Relaxed structures: amorphous SiO2/HfO2 with an oxide layer of 75% Ge and 25% W

Each slab has the added oxide between SiO2 below and HfO2 above. Learned potentials melted, quenched and relaxed it. DFT then relaxed only its middle, for up to 12 steps.

A slab (Ge6Hf24O114Si24W2), relaxed in r2SCAN:
170
Lattice="10.5 0 0 0 10.5 0 0 0 30" pbc="T T F"
O 1.498 8.148 5.442
O 9.318 9.075 5.544
O 4.139 8.991 5.572
O 6.758 9.815 5.811
O 3.448 6.298 5.862
Si 2.994 7.885 6.045
Si 0.307 8.926 6.233
O 0.81 10.486 6.336
Si 5.265 9.789 6.498
Si 8.231 9.89 6.47
O 5.073 0.924 6.672
O 8.931 0.849 6.862
O 4.364 3.748 6.903
O 0.397 2.699 7.114
Si 3.603 5.219 7.123
Si 0.012 1.104 7.225
Si 4.455 2.186 7.509
O 2.082 4.79 7.553
O 2.952 1.601 7.708
O 2.825 8.132 7.653
O 10.45 8.149 7.651
O 5.263 8.869 7.875
O 8.076 9.159 7.903
Si 1.056 3.74 8.223
O 4.382 6.175 8.23
O 8.307 6.559 8.322
Si 4.171 7.804 8.511
Si 9.045 8.014 8.481
O 0.596 0.721 8.723
O 5.297 2.321 8.908
Si 2.056 1.378 9.041
O 6.665 4.502 9.023
O 10.365 4.466 9.029
O 1.796 2.936 9.434
Si 7.56 5.761 9.539
Si 6.003 3.329 9.963
O 3.971 8.204 10.037
O 9.358 8.285 10.003
O 2.679 0.634 10.292
O 6.586 6.743 10.401
Si 10.239 4.96 10.565
O 8.669 5.333 10.661
O 0.783 6.202 10.711
O 4.791 3.884 10.901
O 7.094 2.696 10.988
Si 9.345 8.706 11.534
Si 3.919 8.371 11.635
O 9.376 10.32 11.665
Si 2.733 0.665 11.912
O 0.03 3.988 11.861
Si 6.682 7.189 11.967
O 2.539 4.301 12.11
Si 1.223 6.99 12.071
O 2.788 7.338 12.142
Si 3.933 3.529 12.221
O 8.068 7.984 12.199
O 5.392 8.123 12.234
O 0.275 8.274 12.173
O 3.523 9.812 12.201
O 3.61 1.941 12.391
O 1.286 0.63 12.648
Hf 7.654 2.233 12.84
O 6.452 0.618 12.943
Si 10.203 0.414 12.961
Si 1.18 4.417 12.962
O 6.538 5.967 12.996
O 9.525 1.848 13.2
O 0.901 5.983 13.299
O 4.712 4.069 13.53
O 7.205 3.716 14.023
Si 6.047 4.841 14.043
O 9.741 9.814 14.083
O 1.424 3.736 14.41
O 7.186 8.777 14.523
W 6.272 10.201 14.527
O 4.563 9.656 14.622
O 7.608 1.217 15.084
O 5.661 5.469 15.508
O 0.147 7.682 15.65
Ge 10.012 9.357 15.748
O 10.022 4.707 15.789
O 8.008 6.628 15.849
Si 1.108 4.273 15.931
O 0.446 0.321 15.984
Ge 9.659 6.336 16.228
O 6.008 0.11 16.431
O 3.145 0.887 16.552
Ge 6.446 6.568 16.611
Hf 4.008 9.616 16.627
O 1.8 5.551 16.661
W 7.174 1.648 16.845
O 2.413 8.565 16.775
Ge 1.516 1.25 16.928
O 6.014 2.944 16.877
O 1.357 2.982 16.87
O 5.416 7.951 16.934
O 8.876 9.188 17.06
O 8.797 2.227 17.52
Hf 1.715 7.16 17.914
O 10.023 6.459 17.977
O 6.844 6.407 18.376
O 1.024 1.051 18.644
O 6.699 1.112 18.573
O 4.166 4.391 18.712
O 4.222 9.731 18.68
O 3.591 7.032 18.816
Hf 8.986 8.115 18.871
O 0.391 8.745 18.888
O 7.339 3.707 19.065
Hf 5.358 7.998 19.12
O 7.169 9.008 19.069
O 3.42 1.965 19.213
Hf 5.323 2.821 19.151
O 0.133 3.467 19.242
Ge 8.908 2.783 19.3
Ge 1.745 2.49 19.685
O 1.601 6.271 19.88
O 8.931 1.224 20.121
Hf 3.647 5.476 20.203
Hf 7.126 0.054 20.347
Hf 7.117 5.324 20.325
O 8.887 6.463 20.285
Hf 0.402 10.25 20.306
Hf 3.694 0.186 20.414
Hf 0.038 5.248 20.39
O 5.457 1.299 20.628
O 5.462 6.527 20.557
O 2.057 3.949 20.744
O 9.057 9.259 20.731
O 5.47 3.989 20.829
O 2.087 9.279 20.829
O 8.878 3.934 20.865
O 5.381 9.255 20.852
O 1.759 1.267 20.957
O 0.213 5.127 22.465
O 3.713 5.123 22.468
O 7.195 5.126 22.47
O 0.212 10.378 22.47
O 3.697 10.37 22.464
O 7.217 10.373 22.469
O 0.207 2.604 22.667
O 3.706 2.594 22.651
O 7.202 2.6 22.657
O 3.71 7.846 22.659
O 0.212 7.85 22.657
O 7.213 7.85 22.667
Hf 1.96 3.717 22.948
Hf 5.46 8.961 22.949
Hf 5.452 3.72 22.952
Hf 8.954 3.715 22.95
Hf 1.961 8.968 22.95
Hf 8.964 8.969 22.956
Hf 3.704 1.13 24.046
Hf 7.205 1.133 24.048
Hf 0.212 6.383 24.048
Hf 0.208 1.131 24.053
Hf 3.709 6.38 24.052
Hf 7.208 6.379 24.054
O 1.961 5.09 24.419
O 5.454 5.088 24.43
O 8.957 5.09 24.416
O 1.956 10.339 24.425
O 5.455 10.339 24.412
O 8.962 10.341 24.427
O 1.961 2.282 24.476
O 5.452 2.28 24.476
O 8.95 2.28 24.476
O 1.959 7.532 24.478
O 5.459 7.53 24.479
O 8.964 7.53 24.479

A slab (Ge6Hf24O114Si24W2), relaxed in r2SCAN:
170
Lattice="10.5 0 0 0 10.5 0 0 0 30" pbc="T T F"
O 9.98 6.447 5.37
O 8.835 9.25 5.39
O 1.002 4.284 5.716
O 8.344 1.584 5.797
Si 9.176 7.733 6.008
O 3.7 4.014 6.133
O 8.813 4.104 6.111
O 4.013 0.08 6.171
O 2.123 1.965 6.236
Si 10.143 5.045 6.21
O 7.734 7.048 6.2
O 5.351 8.254 6.164
Si 8.335 0.041 6.319
O 6.27 3.27 6.381
Si 2.203 3.553 6.541
Si 7.845 2.907 6.632
O 1.362 9.98 6.595
O 6.756 10.362 6.658
Si 2.582 0.539 6.824
O 5.545 5.747 6.751
Si 5.262 9.753 6.787
Si 5.084 4.227 6.949
Si 6.294 7.138 6.881
O 10.095 8.07 7.305
O 9.394 0.018 7.574
Si 0.196 9.522 7.66
O 10.331 5.324 7.812
O 1.98 3.914 8.129
O 7.871 2.614 8.247
O 2.798 0.661 8.423
O 6.611 7.559 8.428
O 4.989 9.603 8.374
O 4.756 4.007 8.519
Si 0.583 4.335 8.859
O 10.26 2.956 9.032
O 0.914 9.46 9.109
O 4.024 6.441 9.27
Si 6.044 8.758 9.338
Si 8.785 2.549 9.583
Si 2.244 10.217 9.62
O 7.309 9.645 9.747
Si 4.554 4.973 9.769
O 3.085 8.929 9.979
O 0.977 5.153 10.195
O 8.905 1.105 10.315
Si 3.796 7.597 10.403
O 5.968 5.126 10.545
O 8.19 3.584 10.693
O 5.308 8.163 10.674
O 3.422 4.456 10.808
O 2.164 0.593 10.973
Si 8.103 10.35 10.953
O 9.014 6.404 11.095
Si 2.155 5.38 11.264
Si 6.857 4.119 11.436
O 2.811 6.873 11.486
O 5.906 2.805 11.684
O 9.023 9.317 11.791
O 6.975 0.384 11.979
Ge 8.743 7.606 12.181
Si 2.832 1.024 12.368
O 4.422 0.749 12.481
Si 5.893 1.427 12.512
O 2.618 2.608 12.537
O 1.575 4.955 12.725
O 7.089 4.788 12.914
O 7.144 7.504 13.047
O 1.995 0.353 13.608
Si 2.163 3.735 13.575
Si 6.843 6.125 13.788
O 9.606 7.299 13.845
O 9.475 1.006 14.009
O 6.422 1.758 14.029
O 5.272 6.181 14.335
O 3.494 4.285 14.355
O 1.19 3.042 14.665
Hf 0.743 1.176 14.807
Ge 7.945 1.297 14.757
O 7.731 5.98 15.194
O 0.157 5.573 15.584
W 9.439 6.745 15.565
O 4.869 9.666 15.558
O 7.554 10.288 15.602
W 4.358 5.27 15.667
O 8.245 2.573 15.913
O 9.947 8.547 16.028
O 5.418 4.027 16.239
Si 6.122 10.312 16.337
O 2.278 8.232 16.396
O 1.087 0.318 16.642
O 2.706 5.246 16.589
O 4.918 6.597 16.93
Ge 0.846 9.046 16.867
O 5.938 1.346 16.961
Hf 4.111 8.534 17.059
Hf 7.004 3.183 17.304
O 9.185 6.553 17.6
O 2.135 2.642 17.674
O 5.943 9.491 17.76
Ge 2.207 4.342 18.005
O 3.497 10.107 18.296
O 7.033 5.014 18.598
O 0.581 9.162 18.58
Hf 1.921 0.898 18.701
O 8.277 2.624 18.769
O 5.71 2.887 18.89
O 0.781 4.696 18.944
Hf 5.307 0.806 18.953
O 3.877 7.657 18.98
O 3.587 4.775 19.085
Ge 8.475 6.264 19.154
O 7.064 7.438 19.185
Hf 5.301 6.252 19.329
O 7.329 0.319 19.412
O 0.076 1.642 19.367
O 3.578 1.636 19.603
Ge 8.88 1.127 19.726
O 8.884 4.905 20.318
Hf 0.095 3.535 20.398
Hf 7.099 3.61 20.392
Hf 3.963 3.362 20.528
Hf 0.321 8.807 20.53
Hf 3.546 8.898 20.524
Hf 7.165 8.998 20.506
O 5.314 9.954 20.504
O 1.918 10.196 20.521
O 9.088 7.534 20.638
O 9.187 10.101 20.673
O 5.508 4.849 20.77
O 1.929 2.97 20.928
O 5.403 7.521 21.022
O 1.927 7.623 21.024
O 5.62 2.212 21.102
O 8.834 2.353 21.07
O 0.206 3.507 22.637
O 3.705 3.506 22.64
O 7.209 3.51 22.642
O 0.211 8.756 22.649
O 3.72 8.759 22.647
O 7.216 8.761 22.652
O 0.211 0.982 22.831
O 3.711 0.983 22.837
O 7.212 0.987 22.843
O 0.211 6.235 22.835
O 3.711 6.236 22.835
O 7.211 6.237 22.842
Hf 1.96 2.101 23.121
Hf 5.46 2.101 23.128
Hf 8.963 2.102 23.125
Hf 1.962 7.352 23.13
Hf 5.463 7.353 23.134
Hf 8.963 7.355 23.135
Hf 0.209 4.765 24.22
Hf 3.707 4.766 24.221
Hf 7.21 4.766 24.226
Hf 0.213 10.019 24.227
Hf 3.712 10.018 24.229
Hf 7.213 10.019 24.233
O 1.958 3.476 24.59
O 5.458 3.476 24.595
O 8.96 3.477 24.594
O 1.965 8.727 24.599
O 5.463 8.729 24.604
O 8.963 8.728 24.607
O 1.959 0.669 24.652
O 5.459 0.669 24.657
O 8.966 0.67 24.654
O 1.96 5.915 24.651
O 5.457 5.915 24.657
O 8.962 5.917 24.655

A slab (Ge6Hf24O114Si24W2), relaxed in r2SCAN:
170
Lattice="10.5 0 0 0 10.5 0 0 0 30" pbc="T T F"
O 6.786 10.088 5.45
O 4.285 0.281 5.643
O 1.712 0.873 5.578
O 9.535 0.22 5.655
O 4.627 8.132 5.709
O 7.779 2.079 6.009
O 3.583 2.873 6.002
O 4.343 5.45 5.957
O 2.183 6.984 6.024
Si 5.308 9.598 6.06
Si 8.001 0.454 6.188
Si 3.167 1.306 6.211
O 9.868 6.897 6.334
Si 0.483 0.132 6.39
Si 3.774 6.914 6.421
O 8.024 4.979 6.601
O 0.832 9.074 6.663
Si 4.42 4.039 6.785
Si 0.841 7.464 6.812
Si 7.532 3.424 6.933
O 5.934 3.531 6.991
Si 8.569 6.41 7.223
O 7.524 7.674 7.465
O 5.565 9.463 7.657
O 7.997 10.326 7.717
O 0.487 0.898 7.836
O 3.092 1.121 7.816
O 3.866 6.94 8.065
Si 7.041 9.083 8.219
O 8.294 2.97 8.284
O 3.903 4.361 8.299
O 1.005 6.893 8.336
O 9.058 6.115 8.734
Si 1.804 0.98 8.781
Si 3.947 5.738 9.172
O 0.576 4.503 9.445
Si 0.084 6.055 9.385
O 1.357 2.095 9.841
O 5.976 3.102 9.845
Si 7.638 3.081 9.805
O 5.433 5.788 9.815
O 6.942 8.642 9.759
O 2.018 10.174 9.752
O 2.878 6.253 10.202
O 4.287 9.038 10.23
Si 1.274 3.521 10.532
O 7.656 4.538 10.623
O 6.148 0.311 10.698
Si 6.004 4.552 10.666
Si 5.794 9.238 10.729
O 8.12 1.963 10.882
O 2.844 3.788 10.881
O 0.473 6.6 10.916
Si 2.96 9.631 10.949
Si 2.035 6.764 11.455
O 2.292 8.348 11.746
Si 7.086 1.059 11.766
O 0.468 3.626 11.935
O 3.381 0.356 11.97
O 5.091 4.552 12.01
O 5.876 8.682 12.215
Si 3.497 4.302 12.275
O 8.052 0.013 12.595
O 2.638 5.7 12.611
O 5.987 1.762 12.757
O 8.894 5.339 12.944
Ge 4.268 1.42 13.07
O 3.467 2.993 13.285
Ge 10.125 4.175 13.351
O 8.824 7.964 13.521
O 6.576 6.529 13.637
Ge 5.862 8.111 13.835
O 9.415 2.693 13.908
Si 8.199 6.47 13.855
W 8.624 9.75 14.2
O 10.322 10.231 14.32
O 0.615 4.989 14.542
O 4.26 8.326 14.488
O 4.286 0.559 14.587
O 6.895 9.076 14.851
O 8.013 0.831 15.112
Si 3.788 9.681 15.293
Si 8.921 2.156 15.351
O 8.408 6.122 15.422
O 2.224 9.685 15.551
O 2.8 5.539 16.034
O 8.183 3.414 16.07
O 9.325 8.918 16.087
O 10.179 1.578 16.225
O 5.594 4.992 16.235
Ge 1.081 5.132 16.225
Hf 0.515 10.092 16.485
O 4.638 9.591 16.74
Ge 7.062 4.363 17.019
Hf 8.883 7.206 16.993
O 0.783 3.735 17.137
Ge 4.163 5.527 17.082
O 0.312 6.461 17.141
O 6.908 8.163 17.507
O 1.681 0.865 17.891
O 7.701 5.683 18.018
O 4.339 7.085 17.977
O 1.237 8.89 18.02
Hf 0.139 2.143 18.193
O 6.566 3.178 18.176
W 5.467 8.88 18.212
O 9.547 0.192 18.268
O 3.826 4.663 18.588
O 9.18 7.439 18.993
O 6.343 10.249 19.058
O 9.178 3.184 19.247
Hf 0.732 7.388 19.34
O 3.909 9.847 19.338
O 1.469 3.181 19.59
Hf 1.79 10.275 19.572
O 5.684 7.842 19.917
Hf 7.125 3.328 20.014
Hf 7.54 6.734 20.038
Hf 3.396 3.275 20.054
Hf 4.18 6.414 20.062
O 0.282 1.098 20.247
O 5.274 2.296 20.167
O 5.938 5.237 20.245
O 0.446 5.639 20.232
Hf 9.143 10.309 20.163
O 2.607 7.726 20.259
O 0.314 9.05 20.402
Hf 5.043 0.386 20.564
Hf 10.381 3.894 20.647
O 3.045 1.279 20.758
O 7.817 1.443 20.811
O 8.317 4.941 20.84
O 3.017 4.971 20.929
O 7.992 8.595 20.857
O 4.144 3.26 22.446
O 9.395 3.256 22.443
O 4.145 6.759 22.445
O 9.394 6.755 22.443
O 4.144 10.257 22.445
O 9.393 10.255 22.444
O 1.616 3.256 22.642
O 6.867 3.255 22.64
O 1.616 6.758 22.64
O 6.865 6.755 22.639
O 1.616 10.258 22.641
O 6.865 10.256 22.639
Hf 2.728 1.507 22.929
Hf 7.978 1.506 22.925
Hf 2.729 5.009 22.929
Hf 7.979 5.006 22.925
Hf 2.73 8.508 22.928
Hf 7.978 8.506 22.926
Hf 0.141 3.255 24.029
Hf 5.393 3.256 24.031
Hf 0.141 6.755 24.029
Hf 5.392 6.755 24.029
Hf 0.142 10.255 24.03
Hf 5.393 10.255 24.03
O 4.095 1.509 24.404
O 9.344 1.508 24.401
O 4.095 5.012 24.405
O 9.345 5.007 24.402
O 4.095 8.509 24.404
O 6.538 8.505 24.449
O 9.345 8.507 24.401
O 1.287 1.505 24.453
O 6.537 1.506 24.452
O 1.286 5.006 24.451
O 6.537 5.005 24.451
O 1.287 8.506 24.453

A slab (Ge6Hf24O114Si24W2), relaxed in r2SCAN:
170
Lattice="10.5 0 0 0 10.5 0 0 0 29" pbc="T T F"
O 7.659 10.104 5.047
O 9.969 1.146 5.144
O 10.209 9.089 5.057
O 5.078 9.391 5.122
O 5.818 1.536 5.162
O 4.571 6.675 5.238
O 2.568 8.235 5.257
O 1.618 2.688 5.407
Si 6.171 0 5.623
O 4.926 4.071 5.608
O 2.42 5.132 5.648
Si 9.177 10.267 5.577
Si 4.148 8.184 5.711
O 7.561 3.459 5.796
Si 1.2 8.951 5.771
O 1.77 10.483 5.783
Si 0.911 1.338 5.913
Si 6.017 2.934 6.001
Si 4.015 5.354 6.026
Si 1.333 4.062 6.242
O 10.188 4.301 6.248
Si 8.727 3.839 6.886
O 0.701 8.116 7.075
O 9.097 10.41 7.217
O 6.209 0.022 7.253
O 4.386 8.223 7.334
O 0.667 1.459 7.513
O 5.759 2.565 7.572
O 4.184 5.686 7.635
O 8.077 5.046 7.747
O 1.819 3.884 7.763
O 8.884 2.545 7.859
Si 9.695 1.157 8.103
Si 5.887 1.155 8.363
Si 4.749 7.035 8.394
O 6.361 6.863 8.604
Si 0.97 7.788 8.61
O 0.961 6.162 8.747
O 2.269 8.711 8.891
O 4.431 1.088 9.094
Si 1.559 4.702 9.141
Si 7.413 5.689 9.087
O 6.918 0.832 9.567
O 9.735 0.758 9.655
O 10.407 8.357 9.681
O 4.175 7.444 9.848
O 0.707 3.572 9.963
O 6.766 4.454 9.96
O 8.475 6.378 10.126
O 2.739 5.133 10.175
Si 3.074 8.537 10.274
Si 3.968 0.914 10.628
O 2.561 1.685 10.823
O 3.711 9.852 10.874
Si 6.7 0.305 11.099
Si 1.283 2.659 11.193
Si 0.387 8.427 11.239
O 6.465 9.199 11.241
Si 9.647 0.675 11.268
O 4.588 3.863 11.3
Si 5.995 4.661 11.386
O 5.733 6.258 11.4
O 1.974 8.111 11.373
O 5.322 1.097 11.624
Si 3.185 4.613 11.645
Si 8.896 6.441 11.698
O 8.105 0.728 11.803
O 0.043 1.886 11.847
O 10.368 9.833 11.808
O 10.271 7.183 12.002
O 1.955 3.705 12.208
Ge 6.217 7.732 12.194
O 9.176 4.956 12.282
O 7.825 7.238 12.639
O 6.692 4.142 12.759
O 3.446 5.539 12.951
O 4.988 7.906 13.377
Ge 8.203 4.449 13.617
O 3.841 2.86 13.949
O 8.908 2.902 14.152
Ge 3.463 4.5 14.384
O 4.019 10.095 14.647
Hf 4.854 1.371 14.708
O 6.612 0.21 14.845
O 8.14 5.485 15.022
Ge 4.494 8.456 14.964
O 8.728 9.085 15.159
O 6.397 2.708 15.303
O 2.175 4.788 15.512
O 4.766 5.101 15.479
Ge 8.135 2.455 15.63
O 1.824 0.722 15.894
O 3.33 7.603 15.91
O 6.048 8.384 15.87
W 7.399 9.632 16.058
O 4.212 1.748 16.543
O 8.389 0.993 16.569
O 8.217 3.628 16.946
Hf 5.885 4.029 16.863
Hf 3.216 5.759 16.952
Hf 8.45 5.89 17
W 2.698 0.947 17.322
O 8.272 7.957 17.41
O 6.693 5.643 17.791
O 4.209 4.202 17.901
O 4.094 10.095 17.95
O 1.88 2.379 18.082
O 1.846 6.739 18.118
O 4.476 6.924 18.141
O 6.927 10.046 18.084
O 1.663 9.982 18.22
O 6.245 2.647 18.331
O 9.804 5.63 18.379
Hf 7.989 1.63 18.603
Hf 3.151 8.386 18.587
Ge 8.24 8.802 18.977
O 9.179 10.387 19.06
O 9.469 2.661 19.29
Hf 0.533 6.495 19.642
Hf 0.782 2.948 19.744
O 9.748 8.125 19.743
Hf 5.376 10.329 19.735
Hf 5.576 6.38 19.791
Hf 0.478 9.898 19.841
O 4.281 1.44 19.942
Hf 5.096 3.328 19.925
O 7.016 8.24 20.129
O 4.429 8.533 20.071
O 1.409 4.766 20.242
O 1.728 8.266 20.217
O 6.994 1.101 20.279
O 1.388 1.165 20.343
O 6.725 4.729 20.275
O 4.201 5.052 20.268
O 0.457 3.017 21.91
O 5.708 3.019 21.914
O 0.462 6.52 21.912
O 5.711 6.518 21.913
O 0.46 10.022 21.913
O 5.71 10.02 21.914
O 2.986 3.019 22.112
O 8.236 3.018 22.109
O 2.989 6.517 22.11
O 8.238 6.518 22.107
O 2.988 10.019 22.11
O 8.237 10.019 22.117
Hf 1.875 1.268 22.395
Hf 7.125 1.268 22.399
Hf 1.875 4.768 22.397
Hf 7.124 4.768 22.396
Hf 1.877 8.268 22.396
Hf 7.126 8.268 22.398
Hf 4.46 3.018 23.501
Hf 9.712 3.017 23.497
Hf 4.463 6.517 23.5
Hf 9.711 6.517 23.498
Hf 4.462 10.018 23.499
Hf 9.715 10.017 23.501
O 0.51 1.269 23.87
O 3.317 1.269 23.923
O 5.758 1.27 23.872
O 8.569 1.27 23.925
O 0.507 4.768 23.867
O 3.316 4.769 23.925
O 5.758 4.767 23.87
O 8.566 4.768 23.92
O 0.509 8.27 23.869
O 3.318 8.269 23.922
O 5.759 8.266 23.87
O 8.568 8.265 23.924

A slab (Ge6Hf24O114Si24W2), relaxed in r2SCAN:
170
Lattice="10.5 0 0 0 10.5 0 0 0 30" pbc="T T F"
O 7.376 3.233 5.132
O 6.539 0.26 5.54
Si 7.037 1.801 5.917
O 9.09 5.178 6.032
O 6.461 5.6 6.086
Si 7.638 4.477 6.173
O 8.537 1.467 6.445
O 4.227 7.091 6.546
O 10.352 9.984 6.502
O 6.605 8.215 6.604
O 0.634 2.072 6.725
O 5.668 2.308 6.657
O 10.481 7.232 6.76
Si 6.073 9.755 6.756
Si 5.798 6.813 6.915
O 4.453 9.65 6.894
Si 9.944 0.983 7.031
O 2.06 8.692 7.027
O 3.15 3.108 7.122
O 0.946 4.693 7.134
Si 10.15 5.696 7.157
Si 0.469 8.68 7.277
Si 3.575 8.362 7.364
Si 1.544 3.213 7.463
O 7.687 3.846 7.671
Si 4.573 2.698 7.783
O 6.627 10.364 8.172
O 5.784 6.479 8.522
O 9.738 0.863 8.632
O 4.537 1.378 8.739
O 5.279 3.87 8.697
O 9.519 5.755 8.651
O 0.088 8.867 8.859
O 3.736 7.984 8.953
O 1.504 2.949 9.051
Si 6.876 3.673 9.055
Si 5.978 0.838 9.304
O 6.972 2.119 9.549
O 1.606 0.416 9.645
Si 0.097 10.302 9.565
Si 4.712 6.89 9.658
O 7.464 4.756 10.076
O 3.848 5.608 10.139
Si 8.869 5.575 10.147
Si 1.581 1.926 10.249
O 5.737 0.098 10.71
O 9.85 4.651 11.027
O 5.404 7.487 10.998
O 0.171 2.107 11.06
O 8.627 6.912 11.076
O 10.137 10.113 11.107
O 2.822 2.115 11.229
O 1.832 4.799 11.583
Si 3.351 5.286 11.64
Si 10.089 0.958 12.035
Si 0.377 4.963 12.222
Si 5.206 10.493 12.236
O 4.194 4.056 12.318
Si 4.622 7.741 12.42
O 4.113 9.294 12.367
O 8.554 0.97 12.527
O 3.39 6.676 12.467
Si 3.595 2.564 12.572
O 0.111 6.493 12.736
Si 9.065 7.057 12.662
O 4.719 1.432 12.799
O 8.864 8.573 13.239
O 6.379 9.94 13.197
O 0.503 1.108 13.369
O 0.253 3.838 13.39
Ge 8.046 10.106 13.496
O 8.298 5.962 13.59
O 5.502 7.356 13.702
O 2.586 2.619 13.851
Si 0.982 2.526 14.034
O 8.046 3.51 15.047
O 8.233 0.233 15.107
Ge 8.194 5.315 15.219
O 0.481 2.522 15.578
O 4.593 9.243 15.638
Hf 5.388 7.409 15.652
O 7.102 6.435 15.94
Ge 9.456 3.21 16.099
O 9.591 4.965 16.345
O 4.136 6.004 16.386
O 0.998 8.864 16.542
O 5.586 3.588 16.658
Ge 8.08 0.492 16.794
O 9.051 1.909 17.311
Hf 4.725 10.192 17.308
O 6.452 0.743 17.397
O 2.915 3.714 17.405
W 4.543 4.624 17.517
O 8.96 9.636 17.451
O 3.083 0.76 17.594
O 5.69 8.279 17.655
W 0.097 8.869 17.977
O 9.86 7.241 18.269
O 5.94 5.624 18.433
Hf 2.684 2.287 18.731
Ge 5.94 7.242 19.058
O 0.708 2.71 19.233
O 4.708 2.795 19.17
O 1.546 8.308 19.23
O 0.32 10.413 19.194
O 3.725 5.149 19.378
O 4.765 10.399 19.433
O 7.801 2.707 19.542
O 8.318 5.413 19.534
O 7.925 0.213 19.662
Hf 9.541 1.603 19.727
O 0.809 5.631 19.767
Hf 6.202 1.418 19.852
Ge 9.663 6.42 19.946
O 4.458 7.664 19.971
Hf 2.591 6.674 20.077
O 7.112 7.89 20.142
O 2.665 2.9 20.826
O 9.748 8.058 20.803
Hf 0.898 3.951 21.034
Hf 4.441 4.01 21.018
Hf 7.822 4.155 21.018
Hf 0.974 9.397 21.011
Hf 8.028 9.34 21.079
Hf 4.221 9.398 21.096
O 9.662 2.873 21.274
O 2.615 0.105 21.406
O 6.026 2.695 21.366
O 9.737 0.113 21.505
O 6.091 5.27 21.48
O 2.538 8.09 21.51
O 6.137 10.382 21.526
O 2.647 5.332 21.608
O 9.641 5.402 21.59
O 0.892 4.168 23.185
O 4.386 4.169 23.184
O 7.889 4.174 23.179
O 0.887 9.42 23.182
O 4.395 9.421 23.18
O 7.886 9.422 23.182
O 0.888 1.444 23.382
O 4.392 1.445 23.376
O 7.89 1.45 23.367
O 0.892 6.694 23.378
O 4.389 6.696 23.374
O 7.889 6.697 23.375
Hf 2.639 0.332 23.665
Hf 6.142 0.329 23.665
Hf 9.637 0.332 23.666
Hf 2.64 5.58 23.67
Hf 6.138 5.581 23.665
Hf 9.639 5.583 23.665
Hf 0.889 2.917 24.769
Hf 4.391 2.914 24.767
Hf 7.889 2.916 24.761
Hf 0.89 8.166 24.765
Hf 4.391 8.166 24.765
Hf 7.888 8.166 24.766
O 2.639 4.207 25.143
O 6.138 4.207 25.135
O 9.638 4.209 25.137
O 2.64 9.459 25.134
O 6.139 9.458 25.14
O 9.634 9.459 25.137
O 2.641 1.767 25.193
O 6.144 1.765 25.19
O 9.634 1.768 25.192
O 2.641 7.018 25.193
O 6.138 7.015 25.192
O 9.639 7.018 25.191
